Relaxed structures: P63mc GaN(11-20) on R-3m Ba3As2O8(0001)

2 cells of GaN(11-20) on 2 of Ba3As2O8(0001), with [1-100] along [1-210]; the film is strained by +4.3% and −3.9% in the plane and −0.2% along its normal. The learned potential PET-MAD placed the film on the substrate, for up to three pairs of terminations. DFT then relaxed up to 6 Å on each side of the interface, with the rest of the substrate held and the rest of the film rigid, and the same atoms of each slab alone.

The interface (12 As, 18 Ba, 48 Ga, 48 N and 48 O atoms), relaxed in r2SCAN+rVV10:
174
Lattice="5.7519 0 0 0 9.9625 0 0 0 53.76" pbc="T T F"
Ba 2.88 4.979 7.396
Ba 0.004 9.96 7.396
O 2.861 0.076 7.824
O 4.256 2.444 7.831
O 1.511 2.469 7.834
O 5.737 5.057 7.824
O 1.38 7.425 7.831
O 4.387 7.45 7.834
As 2.876 1.66 8.424
As 0.001 6.641 8.424
Ba 0.002 3.325 9.911
O 2.876 4.978 9.852
Ba 2.877 8.307 9.911
O 0 9.959 9.852
O 2.876 1.651 10.12
O 0 6.632 10.12
As 0 0 11.545
As 2.876 4.981 11.545
O 0 1.603 12.101
O 1.488 4.18 12.101
O 4.264 4.18 12.101
O 2.876 6.584 12.101
O 1.388 9.161 12.101
O 4.364 9.161 12.101
Ba 2.876 1.66 12.669
Ba 0 6.642 12.669
Ba 0 3.321 14.316
Ba 2.876 8.302 14.316
O 1.388 0.801 14.884
O 4.364 0.801 14.884
O 2.876 3.378 14.884
O 1.488 5.783 14.884
O 4.264 5.783 14.884
O 0 8.36 14.884
As 0 0 15.464
As 2.876 4.981 15.464
O 0 3.321 16.895
O 2.876 8.302 16.895
Ba 2.876 1.66 17.027
Ba 0 6.642 17.027
O 0 0 17.158
O 2.876 4.981 17.158
As 0 3.321 18.589
As 2.876 8.302 18.589
O 1.388 2.519 19.169
O 4.364 2.519 19.169
O 0 4.924 19.169
O 1.488 7.501 19.169
O 4.264 7.501 19.169
O 2.876 9.905 19.169
Ba 0 0 19.737
Ba 2.876 4.981 19.737
Ba 2.876 1.66 21.384
Ba 0 6.642 21.384
O 0.038 1.726 21.809
O 1.395 4.165 21.852
O 2.808 6.727 21.889
O 1.485 9.149 21.938
O 4.374 4.105 21.976
O 4.251 9.075 21.999
As 0.045 3.307 22.417
As 2.838 8.303 22.523
Ba 0.009 0.073 24.103
O 3.407 1.436 24.128
O 0.258 3.175 24.071
Ba 2.846 5.113 24.103
O 5.237 6.465 24.14
O 2.693 8.204 24.195
As 2.956 1.718 25.738
As 5.65 6.725 25.766
O 1.534 0.904 26.077
O 2.866 3.361 26.051
O 1.311 5.884 26.077
O 0.014 8.359 26.135
Ba 0.074 3.376 26.516
O 4.175 1.095 26.808
O 4.378 6.105 26.789
Ba 2.752 8.377 26.788
Ga 4.579 0.981 28.832
Ga 4.692 5.924 28.841
N 0.697 6.637 28.949
N 4.421 9.075 28.932
N 0.616 1.645 28.961
N 4.589 4.069 28.973
Ga 0.358 8.406 29.236
Ga 0.475 3.389 29.491
Ga 1.647 1.028 30.45
N 3.518 1.592 30.417
N 3.569 6.57 30.399
Ga 3.551 3.52 30.478
Ga 1.684 6.055 30.462
Ga 3.502 8.5 30.495
N 1.627 9.076 30.515
N 1.723 4.136 30.639
Ga 4.519 1.041 32.038
Ga 4.54 6.015 32.037
N 0.665 1.599 32.093
N 4.556 4.08 32.103
N 0.677 6.585 32.095
Ga 0.654 8.509 32.137
N 4.519 9.069 32.087
Ga 0.686 3.529 32.21
N 3.551 6.578 33.647
Ga 1.655 1.038 33.67
N 3.542 1.596 33.652
Ga 3.566 3.527 33.676
N 1.694 4.105 33.724
Ga 1.662 6.034 33.672
Ga 3.557 8.509 33.674
N 1.671 9.073 33.684
Ga 4.529 1.041 35.257
N 0.665 1.599 35.257
Ga 0.679 3.531 35.258
N 4.544 4.09 35.258
Ga 4.529 6.022 35.257
N 0.665 6.58 35.257
Ga 0.679 8.513 35.258
N 4.544 9.071 35.258
Ga 1.653 1.041 36.845
N 3.541 1.599 36.845
Ga 3.555 3.531 36.846
N 1.668 4.09 36.846
Ga 1.653 6.022 36.845
N 3.541 6.58 36.845
Ga 3.555 8.513 36.846
N 1.668 9.071 36.846
Ga 4.529 1.041 38.432
N 0.665 1.599 38.432
Ga 0.679 3.531 38.433
N 4.544 4.09 38.433
Ga 4.529 6.022 38.432
N 0.665 6.58 38.432
Ga 0.679 8.513 38.433
N 4.544 9.071 38.433
Ga 1.653 1.041 40.019
N 3.541 1.599 40.019
Ga 3.555 3.531 40.02
N 1.668 4.09 40.02
Ga 1.653 6.022 40.019
N 3.541 6.58 40.019
Ga 3.555 8.513 40.02
N 1.668 9.071 40.02
Ga 4.529 1.041 41.606
N 0.665 1.599 41.606
Ga 0.679 3.531 41.607
N 4.544 4.09 41.607
Ga 4.529 6.022 41.606
N 0.665 6.58 41.606
Ga 0.679 8.513 41.607
N 4.544 9.071 41.607
Ga 1.66 1.035 43.166
N 3.55 1.592 43.197
Ga 3.548 3.525 43.166
N 1.659 4.083 43.196
Ga 1.66 6.016 43.166
N 3.55 6.573 43.197
Ga 3.548 8.507 43.166
N 1.659 9.064 43.196
Ga 4.549 1.034 44.823
N 0.664 1.599 44.782
Ga 0.66 3.526 44.822
N 4.543 4.089 44.781
Ga 4.549 6.015 44.823
N 0.664 6.58 44.782
Ga 0.66 8.507 44.822
N 4.543 9.07 44.781
Ga 1.852 0.925 46.122
Ga 3.357 3.415 46.124
Ga 1.852 5.906 46.122
Ga 3.357 8.397 46.124
N 3.56 1.611 46.36
N 1.65 4.103 46.359
N 3.56 6.593 46.36
N 1.65 9.084 46.359

The strained slab of P63mc GaN(11-20) alone (48 Ga and 48 N atoms), relaxed in r2SCAN+rVV10:
96
Lattice="5.7519 0 0 0 9.9625 0 0 0 30.72" pbc="T T F"
N 0.68 1.623 6.648
N 4.533 4.113 6.649
N 0.68 6.604 6.648
N 4.533 9.094 6.649
Ga 4.719 0.939 6.863
Ga 0.495 3.43 6.864
Ga 4.719 5.921 6.863
Ga 0.495 8.411 6.864
Ga 1.672 1.046 8.179
N 3.539 1.611 8.223
Ga 3.542 3.536 8.179
N 1.675 4.102 8.223
Ga 1.672 6.027 8.179
N 3.539 6.593 8.223
Ga 3.542 8.517 8.179
N 1.675 9.083 8.223
Ga 4.537 1.041 9.83
N 0.674 1.6 9.81
Ga 0.676 3.532 9.831
N 4.539 4.091 9.811
Ga 4.537 6.022 9.83
N 0.674 6.582 9.81
Ga 0.676 8.513 9.831
N 4.539 9.072 9.81
Ga 1.655 1.045 11.39
N 3.539 1.606 11.396
Ga 3.558 3.536 11.391
N 1.675 4.096 11.397
Ga 1.655 6.027 11.39
N 3.539 6.587 11.396
Ga 3.558 8.517 11.391
N 1.674 9.078 11.397
Ga 4.531 1.046 12.975
N 0.667 1.605 12.975
Ga 0.681 3.537 12.976
N 4.546 4.095 12.976
Ga 4.531 6.027 12.975
N 0.667 6.586 12.975
Ga 0.681 8.518 12.976
N 4.546 9.076 12.976
Ga 1.655 1.046 14.563
N 3.543 1.605 14.563
Ga 3.557 3.537 14.563
N 1.67 4.095 14.563
Ga 1.655 6.027 14.563
N 3.543 6.586 14.563
Ga 3.557 8.518 14.563
N 1.67 9.076 14.563
Ga 4.531 1.046 16.15
N 0.667 1.605 16.15
Ga 4.531 6.027 16.15
N 0.667 6.586 16.15
Ga 0.681 3.537 16.151
N 4.546 4.095 16.151
Ga 0.681 8.518 16.151
N 4.546 9.076 16.151
Ga 1.655 1.046 17.737
N 3.543 1.605 17.737
Ga 3.557 3.537 17.738
N 1.67 4.095 17.738
Ga 1.655 6.027 17.737
N 3.543 6.586 17.737
Ga 3.557 8.518 17.738
N 1.67 9.076 17.738
Ga 4.531 1.046 19.325
N 0.667 1.605 19.325
Ga 0.681 3.537 19.325
N 4.546 4.095 19.325
Ga 4.531 6.027 19.325
N 0.667 6.586 19.325
Ga 0.681 8.518 19.325
N 4.546 9.076 19.325
Ga 1.662 1.041 20.884
N 3.552 1.598 20.915
Ga 3.55 3.531 20.884
N 1.661 4.089 20.914
Ga 1.662 6.022 20.884
N 3.552 6.579 20.915
Ga 3.55 8.512 20.884
N 1.661 9.07 20.914
Ga 4.551 1.039 22.541
N 0.667 1.605 22.5
Ga 0.662 3.531 22.54
N 4.545 4.094 22.499
Ga 4.551 6.02 22.541
N 0.667 6.586 22.5
Ga 0.662 8.512 22.54
N 4.545 9.075 22.499
Ga 1.855 0.93 23.84
Ga 3.36 3.421 23.842
Ga 1.855 5.912 23.84
Ga 3.36 8.402 23.842
N 3.562 1.617 24.078
N 1.652 4.108 24.077
N 3.562 6.598 24.078
N 1.652 9.089 24.077
